Relaxed structures from a DFT study of one H2 molecule in amorphous ZrO2

They can include metastable forms, forms that only their symmetry keeps from distorting, and reference structures, such as a clean host or a free molecule. Many lattices were held, and may come from another functional. Learned potentials proposed many of the starting structures, and made any amorphous part.

A cell of the film with one added H2 (2 H, 72 O and 36 Zr atoms), relaxed in r2SCAN+rVV10:
110
Lattice="10.8604 0.1515 -0.11 0.1508 10.7587 0.045 -0.1126 0.0447 11.4632" pbc="T T T"
O 4.911 6.273 -0.021
O 10.172 8.818 0.178
O 2.041 2.865 0.332
Zr 8.151 9.23 0.274
O 0.195 0.546 0.429
O 10.075 3.043 0.382
Zr 10.332 5.062 0.468
Zr 6.917 5.754 0.555
Zr 3.548 7.53 0.772
H 7.765 1.634 0.871
O 6.099 3.832 1.235
O 6.685 10.336 1.16
O 7.744 7.565 1.291
H 7.631 2.18 1.387
Zr 4.699 10.587 1.366
O 1.776 8.975 1.574
Zr 0.917 1.917 1.715
O 8.576 4.903 1.811
O 10.563 6.737 1.849
O 9.054 10.291 1.87
O 2.754 0.731 2.141
O 2.842 6.287 2.161
Zr 10.623 8.924 2.302
O 0.405 4.032 2.403
O 4.342 8.697 2.451
O 6.189 6.141 2.682
Zr 7.438 0.449 2.947
O 5.369 1.091 2.862
O 10.159 1.798 2.963
Zr 8.512 6.576 3.118
Zr 1.27 5.778 3.219
O 7.572 2.526 3.261
Zr 6.059 4.003 3.302
Zr 9.387 3.593 3.461
O 4.161 3.574 3.642
O 9.249 8.373 3.641
Zr 2.509 9.109 3.595
Zr 3.616 1.669 3.788
O 6.702 9.507 3.843
O 0.768 10.225 3.752
O 1.069 7.703 3.883
Zr 5.481 7.736 4.09
O 1.656 2.281 4.207
O 7.821 4.846 4.225
O 10.168 5.634 4.276
O 3.684 10.44 4.646
O 8.833 10.884 4.708
O 7.408 7.177 4.807
Zr 10.604 0.942 4.891
O 3.542 7.824 4.91
O 1.886 5.233 5.131
O 9.716 2.837 5.314
O 5.215 6.023 5.283
Zr 8.105 9.056 5.365
O 6.225 3.542 5.551
O 3.751 1.898 5.926
Zr 2.102 3.302 6.005
Zr 7.05 5.418 6.046
Zr 10.758 6.188 6.187
O 9.8 7.989 6.168
O 5.857 8.809 6.15
Zr 3.449 6.366 6.392
Zr 4.67 10.477 6.43
O 0.824 1.762 6.643
O 6.081 0.976 6.653
O 10.925 10.346 6.72
O 3.678 4.338 6.89
O 9.033 4.995 6.873
Zr 5.221 2.894 7.096
O 1.601 6.887 7.176
O 0.75 4.311 7.283
Zr 9.963 3.19 7.404
O 7.563 6.933 7.435
O 8.079 9.643 7.367
O 3.093 10.388 7.674
O 8.814 1.583 7.891
O 6.25 4.668 7.918
O 4.596 7.065 7.999
Zr 10.009 8.982 7.963
Zr 1.134 0.418 8.204
Zr 6.38 8.251 8.319
Zr 7.242 0.545 8.5
O 10.104 6.869 8.522
O 5.451 10.088 8.528
O 2.957 2.032 8.652
O 5.686 1.911 8.958
Zr 8.247 5.575 9.001
O 0.971 8.727 9.022
O 0.429 2.263 9.164
O 9.133 3.788 9.231
O 2.857 5.418 9.223
Zr 1.248 6.638 9.276
O 10.365 10.69 9.443
Zr 4.926 5.519 9.46
Zr 3.911 0.385 9.574
O 6.595 6.883 9.819
O 7.647 9.43 9.754
Zr 2.203 3.499 9.97
O 2.003 0.127 10.098
Zr 9.724 1.845 10.28
O 4.304 3.723 10.265
O 7.709 1.392 10.413
O 6.768 4.506 10.357
O 0.651 5.022 10.471
O 8.753 6.032 10.93
Zr 5.989 2.723 10.952
O 1.912 7.556 10.968
Zr 0.92 9.532 11.019
O 4.098 9.429 11.249
O 4.563 1.274 11.316

A cell of the film with one added H2 (2 H, 72 O and 36 Zr atoms), relaxed in r2SCAN+rVV10:
110
Lattice="10.8604 0.1515 -0.11 0.1508 10.7587 0.045 -0.1126 0.0447 11.4632" pbc="T T T"
O 10.077 8.83 0.1
H 3.441 9.816 0.106
O 1.985 2.882 0.275
Zr 7.847 9.273 0.32
O 0.2 0.567 0.391
O 10.05 3.05 0.393
O 5.582 8.903 0.353
Zr 10.336 5.063 0.481
Zr 6.952 5.712 0.513
Zr 3.78 7.47 0.811
H 3.031 9.825 0.757
O 6.745 0.276 1.027
O 6.129 3.766 1.201
O 7.839 7.527 1.322
Zr 4.96 10.566 1.44
O 1.624 8.977 1.601
Zr 0.934 1.908 1.684
O 8.586 4.901 1.807
O 10.59 6.702 1.847
O 8.975 10.165 1.894
O 2.774 0.785 2.101
O 2.878 6.309 2.136
Zr 10.547 8.857 2.24
O 0.435 4.008 2.4
O 4.245 8.743 2.527
O 6.145 6.138 2.628
Zr 7.522 0.539 2.991
O 5.386 0.979 3.029
O 10.174 1.761 2.955
O 7.609 2.559 3.089
Zr 8.524 6.569 3.112
Zr 1.322 5.738 3.247
Zr 6.074 4.036 3.253
Zr 9.421 3.582 3.433
O 4.185 3.566 3.522
Zr 2.43 9.08 3.618
O 9.297 8.321 3.716
O 6.726 9.456 3.736
Zr 3.572 1.687 3.758
O 0.699 10.172 3.797
O 1.063 7.622 3.924
Zr 5.461 7.75 4.09
O 7.849 4.854 4.196
O 1.657 2.299 4.298
O 10.218 5.596 4.281
O 3.562 10.457 4.655
O 8.818 10.882 4.743
O 7.393 7.166 4.788
Zr 10.586 0.91 4.912
O 3.534 7.827 4.941
O 1.94 5.183 5.168
O 9.661 2.819 5.298
O 5.222 6.009 5.26
Zr 8.113 9.03 5.347
O 6.286 3.54 5.452
O 3.816 1.913 5.881
Zr 7.08 5.442 6.014
Zr 2.134 3.232 6.137
O 5.835 8.804 6.103
Zr 10.781 6.195 6.191
O 9.762 7.952 6.253
Zr 4.654 10.469 6.349
Zr 3.457 6.342 6.379
O 6.082 0.953 6.625
O 0.752 1.719 6.657
O 10.788 10.311 6.765
O 3.755 4.341 6.915
O 9.047 5.019 6.865
Zr 5.304 2.908 6.995
O 1.619 6.873 7.211
O 0.749 4.295 7.324
O 7.997 9.663 7.326
Zr 9.945 3.18 7.379
O 7.551 6.967 7.442
O 3.054 10.486 7.57
O 8.754 1.603 7.869
O 6.316 4.65 7.864
O 4.604 7.027 8.003
Zr 9.826 8.925 8.096
Zr 1.011 0.33 8.185
Zr 6.324 8.241 8.337
O 2.84 2.217 8.405
Zr 7.212 0.545 8.48
O 5.389 10.103 8.548
O 10.105 6.869 8.608
O 5.66 1.952 8.897
Zr 8.238 5.56 8.986
O 0.884 8.759 9.015
O 0.398 2.225 9.164
O 9.155 3.792 9.219
O 2.861 5.429 9.234
Zr 3.85 0.697 9.29
Zr 1.307 6.729 9.3
Zr 4.931 5.408 9.429
O 10.309 10.716 9.457
O 7.752 9.381 9.707
O 6.578 6.821 9.81
Zr 2.117 3.567 9.93
O 2.239 10.822 10.059
Zr 9.671 1.877 10.284
O 4.235 3.607 10.251
O 6.731 4.415 10.33
O 7.665 1.457 10.389
O 0.684 5.13 10.511
O 8.732 5.965 10.922
O 2.234 7.759 10.876
Zr 5.955 2.618 11.002
Zr 0.818 9.552 11.026
O 4.493 1.064 11.206
O 4.795 6.13 11.42

A cell of the film with one added H2 (2 H, 72 O and 36 Zr atoms), relaxed in r2SCAN+rVV10:
110
Lattice="10.8604 0.1515 -0.11 0.1508 10.7587 0.045 -0.1126 0.0447 11.4632" pbc="T T T"
O 4.902 6.299 -0.003
O 2.056 2.916 0.349
O 10.155 8.843 0.258
Zr 8.147 9.295 0.343
O 10.085 3.088 0.442
O 0.202 0.589 0.475
Zr 10.337 5.11 0.505
Zr 6.92 5.794 0.567
Zr 3.547 7.551 0.831
O 6.106 3.853 1.237
O 6.71 10.477 1.203
O 7.727 7.615 1.324
Zr 4.704 10.629 1.432
O 1.77 9.015 1.649
Zr 0.944 1.96 1.735
O 8.587 4.946 1.829
O 10.572 6.76 1.906
O 9.069 10.328 1.941
O 2.763 0.802 2.18
O 2.859 6.326 2.251
O 0.42 4.059 2.443
Zr 10.626 8.943 2.379
O 4.346 8.723 2.513
O 6.201 6.144 2.695
Zr 7.443 0.468 3
O 5.375 1.099 2.971
O 10.237 1.809 3.023
O 7.631 2.523 3.075
Zr 8.523 6.585 3.151
Zr 6.087 4.005 3.293
Zr 1.278 5.787 3.287
Zr 9.407 3.589 3.459
O 4.189 3.602 3.637
O 9.242 8.385 3.693
Zr 2.513 9.108 3.664
Zr 3.616 1.714 3.846
O 0.773 10.219 3.847
O 6.707 9.49 3.87
O 1.067 7.703 3.961
Zr 5.489 7.733 4.112
O 7.833 4.83 4.236
O 1.681 2.34 4.304
O 10.176 5.648 4.329
O 8.672 0.141 4.723
O 3.667 10.466 4.69
O 7.415 7.17 4.84
Zr 10.596 0.954 4.95
O 3.564 7.834 4.962
O 1.903 5.224 5.197
O 9.674 2.837 5.344
O 5.224 5.996 5.275
Zr 8.09 9.062 5.41
O 6.263 3.516 5.543
O 3.784 1.915 5.975
Zr 2.113 3.297 6.105
Zr 7.061 5.418 6.061
Zr 10.768 6.211 6.246
O 9.801 8.013 6.21
O 5.867 8.827 6.181
Zr 3.463 6.346 6.404
Zr 4.67 10.499 6.461
O 6.104 0.973 6.708
O 0.791 1.78 6.705
O 10.896 10.373 6.795
O 9.04 5.004 6.904
O 3.713 4.333 6.962
Zr 5.278 2.9 7.114
O 1.628 6.911 7.225
Zr 9.952 3.201 7.444
O 0.749 4.325 7.356
O 8.056 9.657 7.425
O 7.582 6.949 7.455
O 3.067 10.444 7.67
O 6.306 4.647 7.929
O 4.693 6.989 7.94
O 8.777 1.618 7.993
Zr 9.98 8.997 8.01
Zr 1.108 0.439 8.276
Zr 6.39 8.262 8.334
O 10.116 6.872 8.539
Zr 7.228 0.553 8.589
O 5.427 10.089 8.569
O 2.916 2.041 8.688
H 3.218 8.584 8.838
O 5.674 1.906 9.003
Zr 8.252 5.592 9.025
O 0.908 8.753 9.099
O 0.412 2.275 9.224
O 9.143 3.817 9.279
O 2.869 5.479 9.277
Zr 1.254 6.683 9.33
Zr 4.94 5.52 9.472
H 3.448 8.452 9.533
O 10.331 10.724 9.523
Zr 3.904 0.426 9.604
O 6.595 6.9 9.839
O 7.633 9.466 9.821
Zr 2.193 3.545 9.99
O 2.017 0.099 10.145
Zr 9.693 1.888 10.35
O 4.299 3.733 10.259
O 6.762 4.529 10.377
O 0.649 5.057 10.501
O 7.677 1.455 10.568
Zr 5.979 2.742 10.998
O 8.755 6.067 10.956
O 1.869 7.578 11.067
Zr 0.886 9.559 11.091
O 4.535 1.299 11.357
O 4.138 9.432 11.364

A cell of the film with one added H2 (2 H, 72 O and 36 Zr atoms), relaxed in r2SCAN+rVV10:
110
Lattice="10.9329 -0.1221 0.1613 -0.1143 11.279 0.0718 0.1602 0.0705 10.8612" pbc="T T T"
Zr 5.758 1.108 0.112
Zr 4.071 4.742 0.104
O 1.733 11.161 0.171
O 5.144 10.114 0.269
O 4.345 2.71 0.363
Zr 10.277 4.619 0.372
O 6.119 7.648 0.415
O 10.12 1.377 0.694
O 3.632 6.704 0.707
O 2.84 8.971 0.727
Zr 9.521 7.804 0.933
O 1.584 2.418 1.094
O 0.958 5.563 1.11
O 8.595 5.696 1.141
Zr 8.842 11.006 1.118
O 5.848 5.117 1.217
O 0.489 8.333 1.209
O 7.239 0.65 1.585
Zr 4.592 8.376 1.709
O 4.742 0.793 1.913
O 8.396 9.132 1.953
Zr 1.479 9.958 1.993
O 3.418 4.464 2.063
Zr 3.374 2.269 2.22
O 10.168 3.74 2.287
Zr 0.214 1.946 2.587
O 10.422 11.046 2.648
H 8.758 2.002 2.838
O 2.084 0.558 2.904
O 6.005 9.326 2.894
Zr 1.574 5.053 2.979
O 9.493 7.079 3.082
O 3.131 9.3 3.202
Zr 6.125 0.043 3.255
Zr 5.251 5.058 3.286
O 4.552 7.027 3.254
O 6.986 3.869 3.358
Zr 8.649 5.041 3.354
O 1.567 7.062 3.383
H 8.877 1.686 3.513
O 1.767 3.082 3.599
O 7.096 6.427 3.689
O 4.489 3.005 3.818
Zr 7.687 8.394 3.826
O 0.727 9.482 3.951
O 8.102 10.698 4.193
O 4.516 0.104 4.447
O 10.809 5.218 4.412
O 3.018 5.315 4.528
O 6.807 1.275 4.738
Zr 10.796 7.354 4.743
Zr 3.122 7.497 4.675
Zr 2.602 10.855 4.736
O 10.812 1.334 4.821
Zr 10.1 10.578 4.758
O 9.324 8.689 5.129
O 8.693 3.912 5.15
O 5.475 4.79 5.369
Zr 6.74 3.136 5.458
Zr 3.298 3.478 5.463
O 6.606 9.128 5.465
O 2.595 1.374 5.912
O 1.366 7.544 6.012
O 3.278 9.247 5.977
O 0.834 10.69 6.172
O 1.252 3.564 6.269
Zr 10.332 4.439 6.252
O 4.442 7.038 6.258
Zr 7.32 11.14 6.261
O 9.546 6.37 6.43
O 4.887 2.568 6.533
Zr 0.527 1.466 6.72
O 9.34 11.168 6.729
Zr 5.35 8.723 6.93
O 5.352 10.919 6.989
O 7.422 1.689 7.173
O 7.086 4.284 7.302
O 3.5 4.626 7.298
Zr 5.409 5.526 7.355
Zr 1.571 9.107 7.351
Zr 4.122 0.982 7.455
O 9.944 2.784 7.477
O 0.239 5.477 7.837
O 6.377 7.215 8.001
O 7.521 9.698 7.958
O 10.486 8.631 8.123
O 2.622 10.764 8.117
Zr 1.774 4.264 8.316
O 2.095 2.191 8.439
Zr 8.107 3.036 8.477
Zr 9.691 6.72 8.453
O 10.837 0.517 8.786
Zr 9.37 10.25 8.752
O 4.821 9.095 8.892
O 2.164 8.441 9.176
O 4.606 0.744 9.418
O 8.749 4.983 9.445
O 5.612 5.118 9.478
O 0.38 3.573 9.816
O 2.614 5.389 9.778
Zr 6.615 9.141 9.827
O 8.399 7.698 9.926
Zr 3.43 10.214 9.931
O 7.24 2.446 10.129
Zr 1.011 1.571 10.175
O 7.804 10.844 10.191
O 10.797 6.622 10.305
Zr 7.147 5.95 10.602
O 10.015 9.757 10.72
Zr 1.97 7.245 10.823

A cell of the film with one added H2 (2 H, 72 O and 36 Zr atoms), relaxed in r2SCAN+rVV10:
110
Lattice="10.9329 -0.1221 0.1613 -0.1143 11.279 0.0718 0.1602 0.0705 10.8612" pbc="T T T"
Zr 5.739 1.061 0.1
Zr 4.08 4.734 0.11
O 1.721 11.149 0.176
O 5.136 10.108 0.256
O 4.374 2.705 0.377
Zr 10.237 4.586 0.395
O 6.115 7.652 0.412
H 8.12 3.109 0.505
O 10.151 1.361 0.711
O 3.631 6.696 0.71
O 2.836 8.959 0.728
Zr 9.523 7.798 0.936
O 1.616 2.42 1.089
O 0.926 5.543 1.122
Zr 8.847 11.001 1.121
H 8.453 3.203 1.177
O 5.861 5.118 1.221
O 8.608 5.744 1.158
O 0.488 8.321 1.211
O 7.261 0.69 1.579
Zr 4.592 8.376 1.71
O 4.738 0.768 1.907
O 8.407 9.133 1.956
Zr 1.479 9.947 1.993
O 3.426 4.465 2.069
Zr 3.396 2.268 2.226
O 10.195 3.7 2.367
Zr 0.256 1.939 2.589
O 10.409 11.057 2.662
O 2.087 0.553 2.901
O 6.011 9.33 2.88
Zr 1.567 5.045 2.984
O 9.489 7.09 3.105
Zr 6.143 0.052 3.242
O 3.13 9.297 3.202
Zr 5.257 5.064 3.29
O 4.556 7.03 3.254
O 6.996 3.88 3.362
Zr 8.653 5.054 3.389
O 1.568 7.059 3.38
O 1.802 3.075 3.609
O 7.095 6.433 3.711
O 4.512 3.005 3.822
Zr 7.691 8.403 3.83
O 0.72 9.484 3.948
O 8.098 10.702 4.183
O 4.526 0.101 4.436
O 10.816 5.233 4.424
O 3.018 5.318 4.531
O 6.809 1.282 4.717
Zr 10.797 7.37 4.748
Zr 3.121 7.496 4.673
Zr 2.614 10.855 4.733
O 10.792 1.357 4.806
Zr 10.095 10.594 4.754
O 9.323 8.705 5.141
O 8.689 3.937 5.17
Zr 6.737 3.136 5.443
O 5.461 4.79 5.372
Zr 3.308 3.484 5.463
O 6.601 9.141 5.459
O 2.596 1.374 5.91
O 1.371 7.546 6.014
O 3.278 9.251 5.978
O 0.829 10.697 6.163
Zr 7.319 11.152 6.247
O 1.261 3.567 6.271
Zr 10.345 4.45 6.255
O 4.448 7.045 6.253
O 9.552 6.378 6.44
O 4.888 2.568 6.54
Zr 0.524 1.469 6.715
O 9.337 11.182 6.728
Zr 5.343 8.738 6.921
O 5.352 10.937 6.994
O 7.435 1.717 7.114
O 7.08 4.308 7.291
O 3.5 4.633 7.309
Zr 5.404 5.537 7.358
Zr 1.563 9.109 7.352
Zr 4.107 0.988 7.459
O 9.953 2.789 7.472
O 0.244 5.475 7.84
O 6.366 7.236 8.016
O 7.518 9.711 7.951
O 10.481 8.634 8.124
O 2.604 10.759 8.116
Zr 1.774 4.261 8.324
O 2.096 2.192 8.438
Zr 8.102 3.049 8.433
Zr 9.698 6.72 8.464
O 10.834 0.523 8.785
Zr 9.366 10.255 8.753
O 4.808 9.104 8.88
O 2.151 8.426 9.178
O 4.56 0.737 9.426
O 8.738 4.973 9.458
O 5.616 5.129 9.483
O 0.37 3.573 9.825
O 2.614 5.372 9.795
Zr 6.609 9.128 9.807
O 8.4 7.701 9.922
Zr 3.411 10.199 9.927
O 7.162 2.371 10.001
Zr 1.018 1.567 10.176
O 7.795 10.823 10.199
O 10.792 6.601 10.308
Zr 7.149 5.961 10.608
O 10.02 9.761 10.717
Zr 1.962 7.222 10.828

A cell of the film with one added H2 (2 H, 72 O and 36 Zr atoms), relaxed in r2SCAN+rVV10:
110
Lattice="10.9329 -0.1221 0.1613 -0.1143 11.279 0.0718 0.1602 0.0705 10.8612" pbc="T T T"
Zr 5.774 1.096 0.11
Zr 4.082 4.729 0.103
O 1.713 11.158 0.189
O 5.136 10.101 0.276
O 4.358 2.703 0.368
Zr 10.261 4.583 0.379
O 6.133 7.648 0.433
O 10.127 1.366 0.673
O 3.635 6.699 0.706
O 2.833 8.964 0.744
Zr 9.512 7.792 0.933
O 1.587 2.424 1.082
O 0.915 5.535 1.145
O 8.6 5.696 1.112
Zr 8.843 11.006 1.102
O 5.859 5.112 1.194
O 0.479 8.322 1.209
O 7.266 0.677 1.593
Zr 4.596 8.375 1.715
O 4.754 0.789 1.905
O 8.414 9.134 1.961
Zr 1.471 9.947 2.001
O 3.434 4.464 2.066
Zr 3.38 2.261 2.216
O 10.046 3.642 2.277
Zr 0.223 1.95 2.57
O 10.4 11.076 2.649
O 2.082 0.555 2.903
O 6.007 9.334 2.89
Zr 1.621 5.071 3.001
O 9.476 7.061 3.089
Zr 6.15 0.059 3.249
O 3.127 9.302 3.22
Zr 8.647 5.006 3.325
Zr 5.269 5.06 3.269
O 4.541 7.027 3.258
O 6.978 3.852 3.369
O 1.579 7.079 3.389
O 1.762 3.089 3.585
O 7.066 6.417 3.576
O 4.482 2.995 3.812
Zr 7.679 8.394 3.812
O 0.699 9.483 3.935
O 8.089 10.695 4.184
O 4.528 0.113 4.43
O 10.817 5.204 4.381
O 3.02 5.329 4.555
O 6.819 1.286 4.735
Zr 10.793 7.358 4.733
Zr 3.132 7.51 4.692
Zr 10.084 10.59 4.745
Zr 2.622 10.863 4.731
O 10.775 1.36 4.799
O 9.312 8.689 5.117
O 8.676 3.977 5.171
O 5.444 4.767 5.366
Zr 6.744 3.137 5.466
Zr 3.331 3.481 5.467
O 6.593 9.137 5.465
H 6.992 6.428 5.68
O 2.599 1.378 5.909
O 1.375 7.567 6.009
O 3.293 9.263 5.997
Zr 10.361 4.448 6.239
O 0.834 10.7 6.153
O 1.277 3.565 6.268
H 7.374 6.653 6.287
O 4.484 7.06 6.264
Zr 7.313 11.15 6.252
O 9.617 6.389 6.439
O 4.893 2.555 6.54
Zr 0.521 1.47 6.697
O 9.333 11.164 6.719
Zr 5.342 8.765 6.946
O 5.34 10.947 6.984
O 7.434 1.697 7.166
O 7.067 4.279 7.321
O 3.533 4.638 7.32
Zr 5.422 5.55 7.374
Zr 1.569 9.124 7.36
Zr 4.099 0.996 7.481
O 9.952 2.794 7.452
O 0.274 5.468 7.834
O 7.505 9.694 7.944
O 10.49 8.644 8.124
O 2.594 10.777 8.14
O 6.294 7.265 8.209
Zr 1.796 4.256 8.321
O 2.118 2.19 8.443
Zr 8.118 3.039 8.473
Zr 9.747 6.719 8.476
Zr 9.354 10.251 8.748
O 10.828 0.522 8.767
O 4.793 9.166 8.883
O 2.156 8.432 9.187
O 4.593 0.748 9.438
O 8.76 4.985 9.426
O 5.611 5.073 9.473
O 0.371 3.563 9.798
O 2.603 5.375 9.803
Zr 6.592 9.11 9.812
O 8.421 7.698 9.922
Zr 3.415 10.221 9.955
O 7.259 2.427 10.118
Zr 1.008 1.562 10.162
O 7.786 10.826 10.188
O 10.815 6.602 10.308
Zr 7.14 5.962 10.565
O 10.014 9.756 10.709
Zr 1.965 7.229 10.833

A cell of the film with one added H2 (2 H, 72 O and 36 Zr atoms), relaxed in r2SCAN+rVV10:
110
Lattice="10.9329 -0.1221 0.1613 -0.1143 11.279 0.0718 0.1602 0.0705 10.8612" pbc="T T T"
Zr 5.772 1.098 0.115
Zr 4.081 4.723 0.102
O 1.733 11.156 0.182
O 5.145 10.108 0.265
O 4.36 2.7 0.371
Zr 10.249 4.584 0.382
O 6.111 7.644 0.4
O 10.127 1.356 0.681
O 3.625 6.696 0.672
O 2.838 8.963 0.74
Zr 9.52 7.791 0.932
O 1.588 2.421 1.086
O 8.595 5.695 1.147
Zr 8.841 11.002 1.12
O 5.85 5.117 1.227
O 0.888 5.555 1.16
O 0.484 8.33 1.215
O 7.263 0.673 1.597
Zr 4.599 8.372 1.699
O 4.757 0.789 1.916
O 8.4 9.123 1.948
Zr 1.483 9.955 2
O 3.424 4.463 2.06
Zr 3.381 2.262 2.222
O 10.05 3.64 2.284
Zr 0.22 1.955 2.574
O 10.419 11.064 2.645
O 2.093 0.556 2.906
O 6.008 9.324 2.884
Zr 1.613 5.067 3
O 9.481 7.074 3.091
O 4.535 7.02 3.221
O 3.136 9.302 3.216
Zr 6.15 0.047 3.258
Zr 5.251 5.063 3.299
O 6.972 3.866 3.378
Zr 8.639 5.018 3.354
O 1.572 7.074 3.387
O 1.761 3.089 3.589
O 7.083 6.427 3.693
O 4.474 3.002 3.823
Zr 7.691 8.39 3.818
O 0.717 9.486 3.942
O 8.112 10.718 4.166
O 4.53 0.104 4.444
O 10.811 5.207 4.387
O 3.036 5.326 4.539
O 6.811 1.286 4.74
Zr 10.794 7.357 4.738
Zr 3.134 7.523 4.673
Zr 10.094 10.592 4.741
Zr 2.619 10.863 4.737
O 10.784 1.356 4.797
O 9.323 8.698 5.123
O 8.689 3.926 5.163
O 5.459 4.769 5.384
O 6.623 9.182 5.446
Zr 6.747 3.139 5.474
Zr 3.312 3.481 5.477
O 2.598 1.377 5.911
O 1.38 7.554 6.013
O 3.287 9.255 5.996
O 4.551 7.067 6.144
Zr 10.344 4.442 6.24
O 0.836 10.697 6.162
O 1.259 3.561 6.264
Zr 7.331 11.169 6.254
O 9.566 6.375 6.423
O 4.883 2.571 6.556
Zr 0.516 1.468 6.703
O 9.346 11.183 6.721
Zr 5.379 8.754 6.904
O 5.361 10.942 6.99
O 7.429 1.712 7.169
O 7.083 4.307 7.315
O 3.489 4.652 7.314
Zr 5.411 5.557 7.352
Zr 1.563 9.121 7.355
Zr 4.116 0.984 7.471
O 9.948 2.791 7.468
O 0.241 5.471 7.835
O 6.403 7.242 7.994
O 7.521 9.713 7.952
O 10.477 8.631 8.115
O 2.616 10.765 8.128
Zr 1.758 4.241 8.325
O 2.098 2.184 8.441
Zr 8.113 3.054 8.481
H 3.669 6.617 8.493
Zr 9.697 6.717 8.455
H 4.211 7.073 8.742
O 10.842 0.512 8.772
Zr 9.371 10.252 8.752
O 4.821 9.117 8.876
O 2.116 8.459 9.208
O 4.599 0.742 9.431
O 8.757 4.978 9.458
O 5.635 5.098 9.486
O 0.336 3.546 9.803
O 2.548 5.307 9.849
Zr 6.617 9.139 9.815
O 8.4 7.693 9.927
Zr 3.423 10.21 9.941
O 7.248 2.437 10.122
Zr 1.008 1.558 10.171
O 7.797 10.842 10.194
O 10.793 6.607 10.305
Zr 7.149 5.945 10.61
O 10.012 9.75 10.713
Zr 1.942 7.229 10.843

A cell of the film with one added H2 (2 H, 72 O and 36 Zr atoms), relaxed in r2SCAN+rVV10:
110
Lattice="10.9329 -0.1221 0.1613 -0.1143 11.279 0.0718 0.1602 0.0705 10.8612" pbc="T T T"
O 4.313 2.727 0.321
O 5.027 10.163 0.263
Zr 10.302 4.709 0.392
O 6.094 7.691 0.479
O 3.597 6.76 0.636
O 2.792 9.031 0.636
Zr 8.87 -0.026 0.883
O 10.023 1.664 0.915
O 1.559 2.433 0.937
Zr 9.467 7.912 0.878
O 0.991 5.657 1.097
O 8.595 5.713 1.138
O 0.451 8.392 1.101
O 5.786 5.143 1.225
O 7.217 0.813 1.664
Zr 4.511 8.456 1.692
O 8.287 9.25 1.791
Zr 1.416 10.046 1.851
O 4.723 0.834 1.974
O 3.391 4.514 2.037
Zr 3.335 2.326 2.145
O 10.235 3.882 2.35
Zr 0.224 2.03 2.496
O 10.373 11.103 2.492
O 2.051 0.605 2.853
O 5.91 9.482 2.91
Zr 1.523 5.11 2.973
O 9.42 7.217 3.036
O 3.079 9.436 3.094
Zr 6.157 0.174 3.332
O 6.98 3.881 3.295
Zr 5.214 5.117 3.264
Zr 8.627 5.114 3.293
O 4.487 7.106 3.274
O 1.565 7.096 3.436
O 1.785 3.13 3.528
O 7.037 6.457 3.538
Zr 7.652 8.433 3.664
O 0.57 9.44 3.718
O 4.523 3.032 3.797
O 8.01 10.638 4.053
O 10.77 5.344 4.409
O 3.039 5.297 4.521
Zr 10.129 10.661 4.545
Zr 2.692 10.822 4.602
O 4.602 0.222 4.703
O 10.736 1.404 4.672
Zr 10.735 7.462 4.744
Zr 3.077 7.431 4.771
O 8.688 3.977 5.046
O 6.995 1.172 5.113
O 9.235 8.841 5.13
Zr 6.809 3.161 5.316
O 5.596 4.845 5.36
Zr 3.302 3.45 5.456
O 6.6 8.823 5.451
O 0.907 10.764 5.8
O 2.64 1.438 5.875
O 3.352 9.218 5.878
O 1.258 7.749 6.01
Zr 7.485 10.586 6.144
O 1.232 3.645 6.184
Zr 10.277 4.478 6.2
O 9.458 6.427 6.385
O 4.282 6.865 6.425
O 5.005 2.591 6.49
O 9.47 -0.048 6.573
Zr 0.577 1.457 6.578
Zr 5.302 8.489 6.97
O 5.64 10.696 7.002
Zr 4.393 0.815 7.14
O 9.916 2.7 7.261
O 3.498 4.486 7.325
O 7.248 3.828 7.35
Zr 5.482 5.289 7.374
Zr 1.425 9.372 7.358
H 7.465 1.36 7.563
O 0.139 5.504 7.783
O 6.463 6.988 7.842
O 2.88 10.76 7.9
O 7.701 9.548 8.014
O 10.425 8.663 8.108
H 7.312 1.016 8.223
Zr 1.684 4.287 8.255
O 0.425 11.293 8.265
O 1.765 2.254 8.401
Zr 9.627 6.835 8.39
Zr 8.545 3.04 8.84
Zr 9.423 10.487 8.751
O 4.874 8.977 8.919
O 2.134 8.572 9.095
O 4.737 0.753 9.223
O 9.615 1.149 9.472
O 8.717 4.996 9.501
O 5.592 5.108 9.499
O 2.519 5.391 9.74
Zr 3.436 10.299 9.822
O 10.991 3.488 9.859
Zr 6.633 9.174 9.883
Zr 0.712 1.542 10.019
O 8.329 7.667 9.96
O 7.189 2.494 10.137
O 7.521 10.949 10.227
O 10.762 6.675 10.262
Zr 7.106 5.962 10.643
Zr 1.939 7.329 10.726
O 9.931 9.876 10.658
Zr 4.152 4.847 10.933
O 1.82 11.279 10.864
Zr 5.877 1.181 10.951
